Relaxed crystal structures

Na2BaCdBi2 (Pmc21), relaxed in r2SCAN+rVV10:
{"group": "Pmc2_1", "cell": {"a": 4.964, "b": 9.23, "c": 8.498}, "sites": [["Na", "2a", 0, 0.1664, 0], ["Na", "2b", 0.5, 0.0696, 0.3266], ["Ba", "2a", 0, 0.4378, 0.3699], ["Cd", "2b", 0.5, 0.3131, 0.7129], ["Bi", "2a", 0, 0.1483, 0.6308], ["Bi", "2b", 0.5, 0.367, 0.0814]]}

KBaBi (F-43m), relaxed in r2SCAN+rVV10:
{"group": "F-43m", "cell": {"a": 8.315}, "sites": [["Bi", "4a", 0, 0, 0], ["Ba", "4c", 0.25, 0.25, 0.25], ["K", "4d", 0.75, 0.75, 0.75]]}
